Relaxed point defects in BiAsO4 (P21/c)

Each is one defect in a periodic cell, named by the atoms that it adds and removes. Nearby atoms may have rearranged, and its site needn't be the most stable one. Unless it was free, the lattice is the bulk crystal's, which may come from another functional.

One interstitial Bi atom (As12Bi13O48, charge +2, atomic moments summing to 0.8 μB), loosely relaxed in r2SCAN:
73
Lattice="-6.7446 7.2107 -0.0114 -1.7758 -7.2107 -6.6616 -4.9688 -7.2107 6.6502" pbc="T T T"
O -8.16 -0.977 -5.969
As -7.431 -2.448 -5.551
O -4.36 -7.161 -5.008
Bi -1.885 -6.23 -4.804
As -5.406 -5.913 -4.565
O -6.369 -2.385 -4.218
O -4.482 -4.631 -3.958
O -6.603 0.549 -3.584
O -6.605 -6.406 -3.454
O -8.965 -0.847 -3.376
O -8.929 -4.84 -2.593
O -4 -2.465 -2.58
O -4.207 -9.682 -2.537
O -2.136 -5.255 -2.522
Bi -6.956 -1.445 -2.279
As -2.951 -1.21 -2.138
As -10.049 -1.124 -2.056
O -3.865 0.229 -1.99
Bi -6.68 -8.213 -1.846
O -4.399 -7.087 -1.755
O -6.623 3.534 -1.682
Bi -4.215 -4.616 -1.464
O -6.636 -3.655 -1.536
O -6.611 -10.784 -1.286
Bi -11.184 -4.488 -1.315
As -7.775 2.371 -1.301
As -7.884 -4.756 -1.249
O -8.91 -1.48 -0.842
O -2.046 -1.537 -0.751
O -8.759 -8.856 -0.732
O -7.194 -6.191 -0.671
O -7.03 0.998 -0.609
O -2.277 -4.296 -0.199
Bi -5.097 -0.257 -0.153
O -9.028 -11.59 -0.085
O -9.11 -4.317 -0.141
O -4.465 4.508 -0.086
O -11.189 -2.832 0.202
O -4.547 -2.782 0.276
O -6.386 -8.241 0.668
O -4.658 -5.673 0.761
O -11.507 -5.599 0.76
O -4.684 1.829 0.827
O -6.733 -1.332 1.118
Bi -9.064 -9.892 1.402
As -5.614 -9.576 1.399
O -6.952 -3.916 1.418
Bi -2.395 -2.642 1.431
Bi -9.161 -2.497 1.377
O -6.916 3.666 1.385
As -5.786 -2.72 1.515
O -9.168 -7.131 1.623
O -6.812 -10.718 1.737
Bi -6.858 -6.262 1.775
O -9.153 -0.016 1.793
As -10.39 -6.023 1.977
As -3.583 -6.025 2.02
Bi -7.092 1.222 2.216
O -9.328 2.497 2.491
O -9.677 -4.614 2.625
O -11.2 -1.967 2.562
O -4.79 -2.476 2.84
O -6.744 -8.102 3.339
O -4.701 -6.34 3.267
O -6.946 -0.449 3.721
O -8.812 -2.432 3.929
O -7.044 -4.831 4.01
As -8.106 -1.117 4.777
Bi -11.515 -0.877 4.775
Bi -9.226 -4.366 4.908
O -9.312 0.007 5.09
As -6.067 -4.731 5.382
O -5.348 -6.18 5.912

One interstitial As atom (As13Bi12O48, charge +5), loosely relaxed in r2SCAN:
73
Lattice="-6.7446 7.2107 -0.0114 -1.7758 -7.2107 -6.6616 -4.9688 -7.2107 6.6502" pbc="T T T"
O -7.528 -0.828 -5.729
As -7.273 -2.533 -5.244
O -4.202 -7.3 -5.015
Bi -3.927 -2.858 -4.878
As -5.313 -6.07 -4.742
Bi -2.077 -6.157 -4.578
O -4.266 -4.875 -4.085
O -6.277 -2.709 -3.938
O -6.512 -6.416 -3.575
O -6.691 1.022 -3.475
O -8.758 -0.797 -3.24
O -8.771 -4.955 -2.757
O -3.992 -9.728 -2.572
O -2.275 -5.242 -2.491
O -3.953 -2.652 -2.547
As -3.292 -1.175 -2.001
As -9.932 -1.126 -2.036
Bi -6.607 -8.058 -1.913
O -4.426 -7.2 -1.854
O -4.475 0.013 -1.842
O -6.741 3.622 -1.747
O -6.596 -10.881 -1.6
Bi -11.128 -4.413 -1.607
Bi -6.737 -0.969 -1.633
As -7.78 -4.677 -1.406
O -6.621 -3.453 -1.388
Bi -4.331 -4.668 -1.303
As -7.857 2.434 -1.338
O -9.344 -8.045 -0.876
O -6.951 -6.052 -0.802
O -2.216 -1.462 -0.726
O -8.912 -1.322 -0.682
O -7.055 1.085 -0.673
O -9.038 -4.288 -0.301
O -8.994 -11.384 -0.248
O -2.311 -4.325 -0.167
O -11.068 -9.689 0.049
As -10.849 -7.787 0.046
O -11.197 -3.013 0.222
O -4.44 -2.958 0.257
O -11.074 -5.996 0.463
O -6.542 -8.34 0.66
O -6.43 -1.088 0.679
O -4.587 1.738 0.719
O -4.484 -6.051 0.785
O -6.849 3.74 1.237
As -5.641 -9.619 1.316
Bi -9.089 -2.721 1.272
Bi -2.49 -2.613 1.407
As -5.643 -2.443 1.38
O -9.816 -7.663 1.63
O -6.803 -3.648 1.639
O -6.732 -10.856 1.756
Bi -6.683 -6.136 1.878
Bi -6.681 1.164 1.852
As -10.403 -6.072 2.094
As -3.572 -6.127 2.211
O -9.077 -0.128 2.433
O -9.24 -4.935 2.454
O -11.323 -1.935 2.537
O -4.561 -2.044 2.618
O -9.531 2.526 2.589
O -4.882 -6.39 3.291
O -7.121 -8.003 3.399
O -6.817 -0.638 3.381
O -8.793 -2.544 3.836
O -7.126 -5.176 4.104
As -8.308 -0.961 4.116
Bi -5.199 -8.392 4.646
O -9.698 -0.201 5.016
Bi -9.085 -4.518 5.102
As -5.998 -4.845 5.371
O -5.359 -6.237 6.062

One interstitial As atom (As13Bi12O48, charge +3), loosely relaxed in r2SCAN:
73
Lattice="-6.7446 7.2107 -0.0114 -1.7758 -7.2107 -6.6616 -4.9688 -7.2107 6.6502" pbc="T T T"
O -7.782 -1.003 -6.012
As -7.365 -2.583 -5.258
Bi -4.05 -2.788 -5.131
O -4.151 -7.257 -4.873
As -5.363 -6.089 -4.677
Bi -2.059 -6.13 -4.582
O -4.411 -4.757 -4.145
O -6.333 -2.231 -3.983
O -6.528 -6.393 -3.47
O -6.606 0.817 -3.436
O -8.738 -0.744 -3.255
O -8.945 -5.068 -2.658
O -3.977 -9.708 -2.636
O -2.245 -5.168 -2.572
O -3.916 -2.62 -2.626
As -3.197 -1.206 -2.018
As -9.903 -1.124 -2.049
Bi -6.586 -8.088 -1.853
O -4.35 -7.176 -1.774
Bi -6.682 -0.986 -1.791
O -6.654 -10.865 -1.675
Bi -11.135 -4.406 -1.662
O -4.39 -0.053 -1.74
O -6.728 3.612 -1.651
O -6.679 -3.578 -1.55
As -7.887 -4.745 -1.369
Bi -4.407 -4.59 -1.378
Bi -4.261 2.546 -1.39
As -7.885 2.437 -1.337
O -8.724 -8.75 -0.796
O -7.105 -6.138 -0.754
O -2.091 -1.493 -0.756
O -8.836 -1.435 -0.775
O -7.098 1.065 -0.702
O -8.99 -11.584 -0.21
O -9.065 -4.289 -0.202
O -2.358 -4.336 -0.187
O -11.213 -2.896 0.122
As -10.96 -7.659 0.248
O -4.497 -2.859 0.154
O -4.431 4.156 0.225
O -6.444 -8.243 0.68
O -11.225 -5.917 0.686
O -4.661 -5.728 0.701
O -6.484 -1.052 0.681
O -4.63 1.42 0.693
As -5.636 -9.605 1.284
Bi -9.128 -2.591 1.333
As -5.676 -2.408 1.339
Bi -2.511 -2.588 1.403
O -6.938 3.673 1.524
O -6.801 -10.801 1.616
O -6.854 -3.578 1.623
O -9.098 0.077 1.816
Bi -6.858 0.993 1.815
Bi -6.782 -6.181 1.864
O -9.056 -7.031 1.981
As -3.6 -6.008 1.994
As -10.291 -5.918 2.218
O -11.309 -2.023 2.527
O -4.562 -2.009 2.55
O -2.891 -4.576 2.593
O -9.705 -4.426 2.621
O -4.776 -6.468 3.159
O -6.903 -0.726 3.386
O -6.957 -8.007 3.451
O -8.876 -2.62 4.011
O -7.169 -5.199 4.059
As -7.959 -1.337 4.538
Bi -5.056 -8.324 4.62
O -9.206 -0.159 5.104
As -6.024 -4.865 5.284
O -5.247 -6.234 5.903

One interstitial As atom (As13Bi12O48, charge +4, atomic moments summing to 0.9 μB), loosely relaxed in r2SCAN:
73
Lattice="-6.7446 7.2107 -0.0114 -1.7758 -7.2107 -6.6616 -4.9688 -7.2107 6.6502" pbc="T T T"
O -7.923 -0.945 -5.873
As -7.354 -2.47 -5.268
O -4.153 -7.27 -4.965
Bi -3.965 -2.819 -4.906
Bi -2.021 -6.259 -4.658
As -5.305 -6.071 -4.713
O -4.368 -4.793 -4.067
O -6.269 -2.286 -4.003
O -6.513 -6.423 -3.554
O -6.635 0.812 -3.491
O -8.76 -0.802 -3.228
O -8.876 -5.172 -2.667
O -3.959 -9.749 -2.573
O -3.922 -2.67 -2.555
O -2.267 -5.26 -2.519
As -3.262 -1.198 -1.99
As -9.926 -1.132 -2.017
Bi -6.617 -8.097 -1.947
O -4.44 -7.222 -1.863
Bi -6.705 -0.993 -1.761
O -4.464 -0.037 -1.826
O -6.76 3.623 -1.709
O -6.632 -10.854 -1.628
Bi -11.147 -4.41 -1.58
O -6.652 -3.556 -1.573
As -7.823 -4.757 -1.399
As -7.868 2.41 -1.353
Bi -4.341 -4.69 -1.332
O -9.239 -8.084 -0.944
O -6.961 -6.099 -0.759
O -2.192 -1.479 -0.702
O -8.905 -1.32 -0.678
O -7.026 1.071 -0.718
O -9.031 -4.299 -0.259
O -9.004 -11.36 -0.233
O -2.304 -4.373 -0.153
As -10.711 -7.719 0.024
O -4.445 4.528 0.06
O -11.222 -2.969 0.216
O -4.435 -3.001 0.251
O -11.098 -5.951 0.568
O -6.343 -1.052 0.63
O -6.545 -8.329 0.7
O -4.581 1.62 0.705
O -4.477 -6.095 0.776
Bi -9.099 -2.706 1.315
As -5.642 -9.619 1.357
Bi -2.466 -2.67 1.418
As -5.634 -2.426 1.357
O -6.808 3.612 1.466
O -6.823 -3.597 1.605
O -9.265 -7.308 1.71
O -6.765 -10.837 1.751
Bi -6.726 -6.264 1.833
Bi -6.66 1.106 1.762
As -3.593 -6.13 2.216
As -10.315 -6.03 2.151
O -9.06 -0.101 2.417
O -2.851 -4.669 2.627
O -9.495 -4.646 2.584
O -4.522 -2.037 2.584
O -11.32 -1.934 2.566
O -4.89 -6.414 3.295
O -6.789 -0.743 3.285
O -7.047 -8.007 3.464
O -8.862 -2.485 3.872
O -7.182 -5.139 4.09
As -8.275 -0.929 4.071
Bi -5.154 -8.331 4.747
O -9.571 -0.071 5.002
Bi -9.168 -4.451 5.154
As -6.052 -4.807 5.334
O -5.379 -6.197 6.022

One interstitial As atom (As13Bi12O48, charge +2, atomic moments summing to 0.8 μB), loosely relaxed in r2SCAN:
73
Lattice="-6.7446 7.2107 -0.0114 -1.7758 -7.2107 -6.6616 -4.9688 -7.2107 6.6502" pbc="T T T"
O -7.882 -1.021 -5.913
As -7.381 -2.565 -5.219
Bi -4.065 -2.748 -5.051
O -4.127 -7.252 -4.882
As -5.331 -6.078 -4.693
Bi -2.029 -6.181 -4.59
O -4.378 -4.744 -4.175
O -6.28 -2.229 -3.987
O -6.487 -6.391 -3.479
O -6.593 0.811 -3.401
O -8.727 -0.761 -3.223
O -8.94 -5.287 -2.584
O -2.244 -5.187 -2.563
O -10.63 -2.569 -2.631
O -3.925 -2.633 -2.62
As -9.889 -1.158 -2.019
As -3.223 -1.203 -2.011
Bi -6.688 -8.121 -1.867
O -4.358 -7.235 -1.766
Bi -6.652 -1.01 -1.801
O -4.419 -0.054 -1.76
O -6.632 -10.863 -1.666
Bi -11.12 -4.449 -1.622
O -6.709 -3.598 -1.627
O -6.731 3.59 -1.621
As -7.871 -4.794 -1.355
Bi -4.425 -4.654 -1.326
As -7.884 2.402 -1.331
O -8.91 -8.27 -1.001
O -6.954 -6.097 -0.729
O -2.15 -1.509 -0.732
O -8.824 -1.45 -0.736
O -7.108 1.025 -0.697
O -9.008 -11.379 -0.282
O -2.344 -4.383 -0.167
O -9.046 -4.323 -0.19
O -11.23 -2.907 0.147
As -10.965 -7.661 0.17
O -4.473 -2.967 0.206
O -4.47 4.222 0.223
O -6.289 -1.036 0.571
O -6.533 -8.297 0.695
O -11.22 -5.886 0.735
O -4.624 -5.82 0.717
O -4.6 1.455 0.685
As -5.659 -9.621 1.308
Bi -9.145 -2.609 1.365
Bi -2.475 -2.637 1.419
As -5.641 -2.403 1.376
O -6.851 -3.555 1.585
O -6.883 3.601 1.631
O -6.812 -10.82 1.656
Bi -6.722 0.933 1.743
O -9.084 0.019 1.835
Bi -6.788 -6.209 1.877
O -9.047 -7.037 1.992
As -3.576 -6.057 2.028
As -10.293 -5.937 2.233
O -4.444 -2.068 2.54
O -11.331 -2.001 2.54
O -2.878 -4.621 2.618
O -9.693 -4.443 2.649
O -6.657 -1.015 3.102
O -4.779 -6.476 3.189
O -6.987 -7.983 3.468
O -7.163 -5.133 4.024
O -8.865 -2.494 3.992
As -8.056 -0.994 4.199
Bi -5.077 -8.279 4.687
Bi -9.232 -4.444 5.161
O -9.633 -0.047 5.209
As -6.06 -4.81 5.286
O -5.405 -6.213 5.963

O in place of one Bi atom (As12Bi11O49, charge +1, atomic moments summing to 1.8 μB), loosely relaxed in r2SCAN:
72
Lattice="-6.7446 7.2107 -0.0114 -1.7758 -7.2107 -6.6616 -4.9688 -7.2107 6.6502" pbc="T T T"
O -8.157 -1.184 -6.21
As -7.388 -2.505 -5.47
Bi -4.234 -2.746 -5.159
O -4.272 -7.331 -4.877
As -5.361 -6.101 -4.661
O -6.321 -2.099 -4.202
O -8.109 0.349 -4.132
O -4.666 -4.661 -4.019
O -6.605 -6.451 -3.495
O -6.794 0.681 -3.549
O -8.53 -0.815 -3.445
O -3.984 -2.524 -2.684
O -10.572 -2.412 -2.669
O -8.969 -5.078 -2.628
O -2.206 -4.983 -2.512
As -3.154 -1.157 -2.075
As -9.873 -0.997 -2.09
Bi -6.757 -8.13 -1.878
O -4.284 -7.029 -1.847
O -4.356 -0.018 -1.716
O -6.677 -3.574 -1.601
O -6.694 -10.758 -1.529
Bi -4.218 -4.571 -1.496
Bi -6.551 -1.052 -1.55
O -6.603 3.619 -1.514
As -7.886 -4.73 -1.362
Bi -11.168 -4.547 -1.422
Bi -4.318 2.514 -1.417
As -7.827 2.48 -1.283
O -8.766 -1.285 -0.855
O -7.156 -6.14 -0.751
O -2.09 -1.523 -0.806
O -6.983 1.077 -0.77
O -8.848 -8.724 -0.712
O -9.023 -11.648 -0.157
O -9.072 -4.24 -0.215
O -2.244 -4.354 -0.052
O -4.451 -2.799 0.146
O -4.373 4.221 0.094
O -11.244 -2.93 0.234
O -11.351 -5.871 0.459
O -6.249 -8.107 0.675
O -4.671 -5.602 0.662
O -6.429 -1.063 0.722
O -4.668 1.484 0.734
As -5.664 -9.536 1.369
As -5.631 -2.456 1.352
Bi -2.429 -2.539 1.463
O -6.84 -3.602 1.595
Bi -9.235 -2.729 1.565
O -6.799 3.575 1.587
O -6.962 -10.568 1.689
O -9.12 0.098 1.677
As -10.442 -6.113 1.811
O -9.245 -7.285 1.854
Bi -6.76 -6.186 1.858
As -3.58 -5.961 1.932
Bi -6.827 1.091 1.931
O -9.788 -4.722 2.555
O -2.895 -4.57 2.633
O -11.294 -2.111 2.632
O -4.585 -2.105 2.631
O -4.809 -6.502 3.017
O -6.954 -7.915 3.416
O -6.944 -0.729 3.523
O -7.143 -5.125 4.049
O -8.807 -2.69 3.993
As -8.142 -1.265 4.643
Bi -11.651 -0.934 4.842
O -9.401 -0.153 4.809
As -6.054 -4.793 5.315
O -5.112 -6.131 5.738

O in place of one Bi atom (As12Bi11O49, charge +3, atomic moments summing to 1.8 μB), loosely relaxed in r2SCAN:
72
Lattice="-6.7446 7.2107 -0.0114 -1.7758 -7.2107 -6.6616 -4.9688 -7.2107 6.6502" pbc="T T T"
As -7.393 -2.559 -5.573
Bi -4.265 -2.779 -5.166
O -4.283 -7.356 -4.827
As -5.378 -6.125 -4.624
O -6.353 -2.062 -4.312
O -8.072 0.489 -4.137
O -4.682 -4.679 -3.994
O -6.753 0.689 -3.665
O -6.646 -6.446 -3.466
O -8.522 -0.659 -3.529
O -3.983 -2.529 -2.712
O -10.535 -2.339 -2.659
O -8.972 -5.03 -2.623
O -2.203 -5.03 -2.517
As -3.147 -1.184 -2.1
As -9.919 -0.882 -2.106
Bi -6.86 -8.071 -1.863
O -4.368 -6.965 -1.867
O -4.307 -0.044 -1.667
O -6.644 -3.524 -1.628
O -6.676 3.796 -1.569
O -6.675 -10.902 -1.483
Bi -4.244 -4.557 -1.489
Bi -6.542 -1.022 -1.51
As -7.869 -4.663 -1.377
Bi -11.118 -4.407 -1.431
Bi -4.252 2.378 -1.398
As -7.832 2.56 -1.306
O -8.76 -1.046 -0.911
O -6.835 1.242 -0.853
O -2.044 -1.564 -0.844
O -7.189 -6.083 -0.723
O -8.946 -8.742 -0.649
O -9.037 -4.061 -0.273
O -2.243 -4.324 -0.069
O -4.367 4.141 0.036
O -4.444 -2.753 0.164
O -11.133 -6.014 0.268
O -6.445 5.927 0.32
O -11.242 -2.958 0.403
O -6.226 -8.085 0.705
O -4.672 -5.564 0.732
O -6.484 -1.066 0.716
O -4.661 1.441 0.753
As -5.643 -2.433 1.36
As -5.689 -9.498 1.455
Bi -2.454 -2.52 1.491
O -6.845 -3.601 1.581
Bi -9.142 -2.749 1.611
O -6.8 3.547 1.566
O -6.996 -10.533 1.747
As -10.311 -6.158 1.685
O -9.095 0.156 1.7
Bi -6.698 -6.138 1.84
O -9.197 -7.378 1.939
As -3.571 -5.941 1.995
Bi -6.842 1.158 1.964
O -9.703 -4.769 2.46
O -2.891 -4.534 2.684
O -4.638 -2.085 2.666
O -11.339 -2.054 2.773
O -4.795 -6.495 3.086
O -6.878 -7.942 3.451
O -7.056 -0.682 3.619
O -8.69 -2.862 3.958
O -7.138 -5.22 4.058
As -8.216 -1.404 4.668
Bi -11.748 -1.056 4.807
O -9.629 -0.44 4.76
As -6.044 -4.924 5.326
O -5.204 -6.343 5.779
O -7.239 -4.539 6.509

O in place of one Bi atom (As12Bi11O49, charge -1), loosely relaxed in r2SCAN:
72
Lattice="-6.7446 7.2107 -0.0114 -1.7758 -7.2107 -6.6616 -4.9688 -7.2107 6.6502" pbc="T T T"
O -8.013 -0.789 -5.982
As -7.325 -2.328 -5.252
O -7.74 0.398 -5.279
Bi -4.07 -2.762 -5.181
O -4.378 -7.308 -5.07
As -5.425 -6.072 -4.729
O -4.696 -4.672 -4.066
O -6.258 -1.891 -4.037
O -6.62 -6.503 -3.55
O -8.649 -0.845 -3.113
O -6.278 0.87 -3.057
O -9.017 -5.077 -2.688
O -4.042 -9.736 -2.563
O -3.857 -2.567 -2.643
O -2.236 -5.048 -2.533
As -9.901 -1.161 -2.019
As -3.076 -1.204 -1.973
Bi -6.691 -8.166 -1.924
O -4.347 -7.185 -1.807
Bi -6.769 -0.965 -1.83
O -6.752 -3.615 -1.687
O -6.709 -10.762 -1.578
Bi -4.252 -4.609 -1.573
Bi -11.183 -4.519 -1.649
O -4.209 -0.042 -1.59
O -6.629 3.501 -1.489
As -7.924 -4.784 -1.416
Bi -4.388 2.607 -1.403
As -7.9 2.406 -1.282
O -7.174 -6.183 -0.797
O -1.958 -1.63 -0.759
O -8.819 -8.703 -0.715
O -8.938 -1.517 -0.66
O -7.244 0.968 -0.632
O -9.125 -4.366 -0.25
O -2.309 -4.339 -0.059
O -4.472 -2.789 0.111
O -11.234 -3.035 0.211
O -4.469 4.38 0.19
O -4.677 -5.629 0.648
O -6.271 -8.182 0.672
O -4.766 1.604 0.721
O -11.428 -6.224 0.841
O -6.471 -1.043 0.78
As -5.64 -9.619 1.334
Bi -9.189 -2.718 1.348
As -5.665 -2.448 1.302
O -6.857 -3.635 1.446
Bi -2.486 -2.491 1.389
O -6.884 -10.694 1.628
O -6.872 3.893 1.598
O -9.136 0.068 1.682
Bi -6.812 -6.215 1.837
O -9.052 -7.304 1.913
As -3.593 -5.987 1.896
Bi -6.877 0.924 1.853
As -10.282 -6.204 2.237
O -9.557 -4.695 2.443
O -2.917 -4.602 2.625
O -4.638 -2.187 2.616
O -11.281 -2.126 2.583
O -4.792 -6.542 3.001
O -6.872 -7.937 3.496
O -6.957 -0.759 3.491
O -7.151 -5.052 3.963
O -8.925 -2.592 4.1
Bi -11.579 -0.94 4.612
As -8.128 -1.206 4.673
O -9.309 -0.011 4.85
As -6.082 -4.79 5.257
O -5.165 -6.146 5.637
O -7.27 -4.407 6.454

O in place of one Bi atom (As12Bi11O49, charge -3), loosely relaxed in r2SCAN:
72
Lattice="-6.7446 7.2107 -0.0114 -1.7758 -7.2107 -6.6616 -4.9688 -7.2107 6.6502" pbc="T T T"
As -7.503 -2.448 -5.372
Bi -4.369 -2.589 -5.166
O -4.366 -7.312 -5.002
As -5.416 -6.073 -4.684
O -6.394 -1.919 -4.173
O -4.734 -4.66 -4.008
O -6.632 -6.497 -3.509
O -6.349 0.904 -3.341
O -8.703 -0.763 -3.128
O -3.98 -9.774 -2.551
O -9.05 -5.265 -2.581
O -4.032 -2.528 -2.628
O -2.257 -4.901 -2.51
As -9.905 -1.184 -1.999
As -3.164 -1.204 -2.004
Bi -6.768 -0.849 -2.027
Bi -6.661 -8.189 -1.904
O -4.368 -7.207 -1.781
O -6.711 -3.685 -1.773
O -6.726 -10.731 -1.632
O -4.257 0.008 -1.633
Bi -4.313 -4.604 -1.534
O -6.628 3.57 -1.459
As -7.885 -4.833 -1.417
Bi -11.196 -4.735 -1.363
As -7.885 2.473 -1.271
O -2.086 -1.621 -0.768
O -8.868 -8.689 -0.666
O -7.137 -6.201 -0.746
O -8.903 -1.459 -0.654
O -7.185 1.005 -0.742
O -9.018 -4.246 -0.268
O -9.142 -11.583 -0.124
O -2.238 -4.361 0.015
O -11.185 -2.996 0.199
O -4.428 -2.82 0.158
O -4.479 4.311 0.179
O -10.989 -6.074 0.521
O -6.675 5.944 0.587
O -6.716 -11.933 0.716
O -6.257 -8.177 0.749
O -4.676 -5.631 0.675
O -4.74 1.537 0.732
O -6.451 -1.04 0.766
As -5.549 -9.581 1.336
As -5.606 -2.398 1.323
Bi -9.048 -2.72 1.384
O -6.931 -10.679 1.508
Bi -2.379 -2.557 1.499
O -6.794 -3.587 1.572
O -9.126 0.076 1.69
O -6.776 3.544 1.8
As -3.603 -5.995 1.935
Bi -6.863 0.979 1.867
O -9.044 -7.367 2.012
As -10.245 -6.149 2.004
Bi -6.795 -6.199 2.086
O -9.329 -4.753 2.448
O -4.557 -2.096 2.618
O -2.932 -4.619 2.67
O -11.286 -2.267 2.656
O -4.782 -6.624 3.015
O -6.913 -8.028 3.488
O -6.924 -0.808 3.501
O -8.795 -2.691 4.061
O -7.042 -5.207 4.262
As -8.111 -1.259 4.658
O -9.36 -0.138 4.787
Bi -11.634 -1.065 4.889
Bi -9.176 -4.712 5.175
O -4.975 -6.188 5.641
As -5.938 -4.777 5.619

O in place of one Bi atom (As12Bi11O49, charge -5), loosely relaxed in r2SCAN:
72
Lattice="-6.7446 7.2107 -0.0114 -1.7758 -7.2107 -6.6616 -4.9688 -7.2107 6.6502" pbc="T T T"
O -6.115 -3.093 -6.303
O -8.051 -1.146 -6.176
O -4.385 -5.232 -6.118
As -7.351 -2.392 -5.313
Bi -4.044 -3.189 -5.204
O -4.454 -7.533 -4.773
As -5.334 -6.103 -4.843
O -6.302 -1.909 -4.079
O -4.87 -4.784 -3.771
O -6.661 -6.613 -3.613
O -6.336 0.932 -3.233
O -8.665 -0.711 -3.113
O -10.605 -2.612 -2.641
O -3.917 -2.609 -2.568
O -8.852 -5.208 -2.544
O -2.207 -4.927 -2.525
Bi -6.684 -8.108 -1.974
As -9.855 -1.221 -2.013
As -3.099 -1.241 -1.981
Bi -6.692 -0.891 -2.03
O -6.312 -10.999 -1.871
O -4.353 -7.31 -1.699
O -6.632 -3.55 -1.648
O -4.214 -0.056 -1.587
Bi -4.257 -4.622 -1.457
Bi -11.002 -4.737 -1.377
O -6.545 3.495 -1.41
As -7.747 -4.762 -1.34
As -7.844 2.426 -1.273
Bi -4.145 2.579 -1.274
O -8.668 -10.697 -0.89
O -6.836 -6.106 -0.823
O -8.843 -1.595 -0.703
O -1.986 -1.602 -0.745
O -7.252 0.937 -0.698
O -8.93 -8.104 -0.622
O -8.876 -4.371 -0.113
O -2.229 -4.351 -0.034
O -11.108 -2.928 0.191
O -4.414 -2.823 0.173
O -6.292 -8.261 0.71
O -11.175 -5.84 0.683
O -4.625 -5.637 0.721
O -6.434 -1.069 0.781
O -4.945 1.402 0.762
As -5.584 -9.673 1.336
As -5.622 -2.453 1.329
Bi -9.123 -2.632 1.431
O -6.738 -10.878 1.478
O -6.802 -3.632 1.559
Bi -2.391 -2.616 1.566
O -9.233 -0.072 1.657
O -6.768 3.7 1.776
Bi -6.854 -6.33 1.918
Bi -6.819 0.921 1.869
O -9.038 -7.141 2.028
As -3.593 -6.058 1.985
As -10.286 -5.991 2.088
O -9.498 -4.546 2.577
O -11.292 -2.187 2.627
O -9.497 2.47 2.645
O -4.597 -2.232 2.655
O -4.811 -6.535 3.095
O -7.026 -0.908 3.431
O -6.913 -8.048 3.458
O -7.076 -5.254 3.997
O -9.082 -2.443 4.333
As -8.162 -1.065 4.718
O -9.388 0.127 4.695
Bi -11.584 -0.972 4.883
As -5.897 -4.736 5.131
O -5.224 -6.124 5.831

O in place of one Bi atom (As12Bi11O49, charge +2, atomic moments summing to 0.9 μB), loosely relaxed in r2SCAN:
72
Lattice="-6.7446 7.2107 -0.0114 -1.7758 -7.2107 -6.6616 -4.9688 -7.2107 6.6502" pbc="T T T"
As -7.406 -2.529 -5.562
Bi -4.284 -2.721 -5.16
O -4.294 -7.35 -4.837
As -5.37 -6.105 -4.631
O -6.353 -2.041 -4.305
O -8.112 0.405 -4.232
O -4.684 -4.658 -3.997
O -8.542 -0.776 -3.561
O -6.81 0.779 -3.63
O -6.641 -6.439 -3.475
O -4.001 -2.514 -2.706
O -8.976 -5.045 -2.618
O -10.56 -2.352 -2.642
O -2.189 -4.923 -2.503
As -9.853 -0.883 -2.184
As -3.159 -1.171 -2.091
Bi -6.803 -8.073 -1.88
O -4.32 -6.97 -1.903
O -4.311 -0.023 -1.66
O -6.649 -3.521 -1.649
Bi -6.593 -0.987 -1.574
O -6.683 -10.866 -1.486
Bi -4.215 -4.566 -1.506
O -6.642 3.789 -1.517
As -7.861 -4.666 -1.386
Bi -11.107 -4.429 -1.411
Bi -4.272 2.41 -1.398
As -7.825 2.574 -1.277
O -8.756 -1.086 -0.918
O -2.048 -1.559 -0.846
O -6.862 1.23 -0.814
O -7.175 -6.082 -0.727
O -8.928 -8.723 -0.649
O -9.034 -4.065 -0.28
O -2.232 -4.349 -0.017
O -4.368 4.169 0.05
O -4.428 -2.772 0.168
O -11.071 -6.048 0.284
O -6.434 5.95 0.298
O -11.254 -3.002 0.427
O -6.188 -8.087 0.704
O -4.676 -5.575 0.741
O -6.468 -1.055 0.699
O -4.666 1.465 0.756
As -5.638 -2.425 1.338
As -5.696 -9.51 1.466
Bi -2.451 -2.558 1.52
O -6.844 -3.595 1.564
Bi -9.16 -2.792 1.614
O -6.798 3.562 1.571
O -7.023 -10.514 1.74
O -9.106 0.124 1.714
As -10.391 -6.216 1.778
Bi -6.727 -6.155 1.837
Bi -6.848 1.133 1.936
O -9.202 -7.404 1.974
As -3.579 -5.965 1.996
O -9.688 -4.813 2.478
O -2.906 -4.559 2.697
O -4.644 -2.086 2.66
O -11.352 -2.088 2.79
O -4.807 -6.535 3.077
O -6.896 -7.943 3.442
O -7.027 -0.688 3.605
O -8.68 -2.846 3.974
O -7.135 -5.213 4.051
As -8.193 -1.382 4.668
Bi -11.748 -1.028 4.803
O -9.604 -0.419 4.751
As -6.05 -4.891 5.321
O -5.174 -6.292 5.762
O -7.247 -4.511 6.501
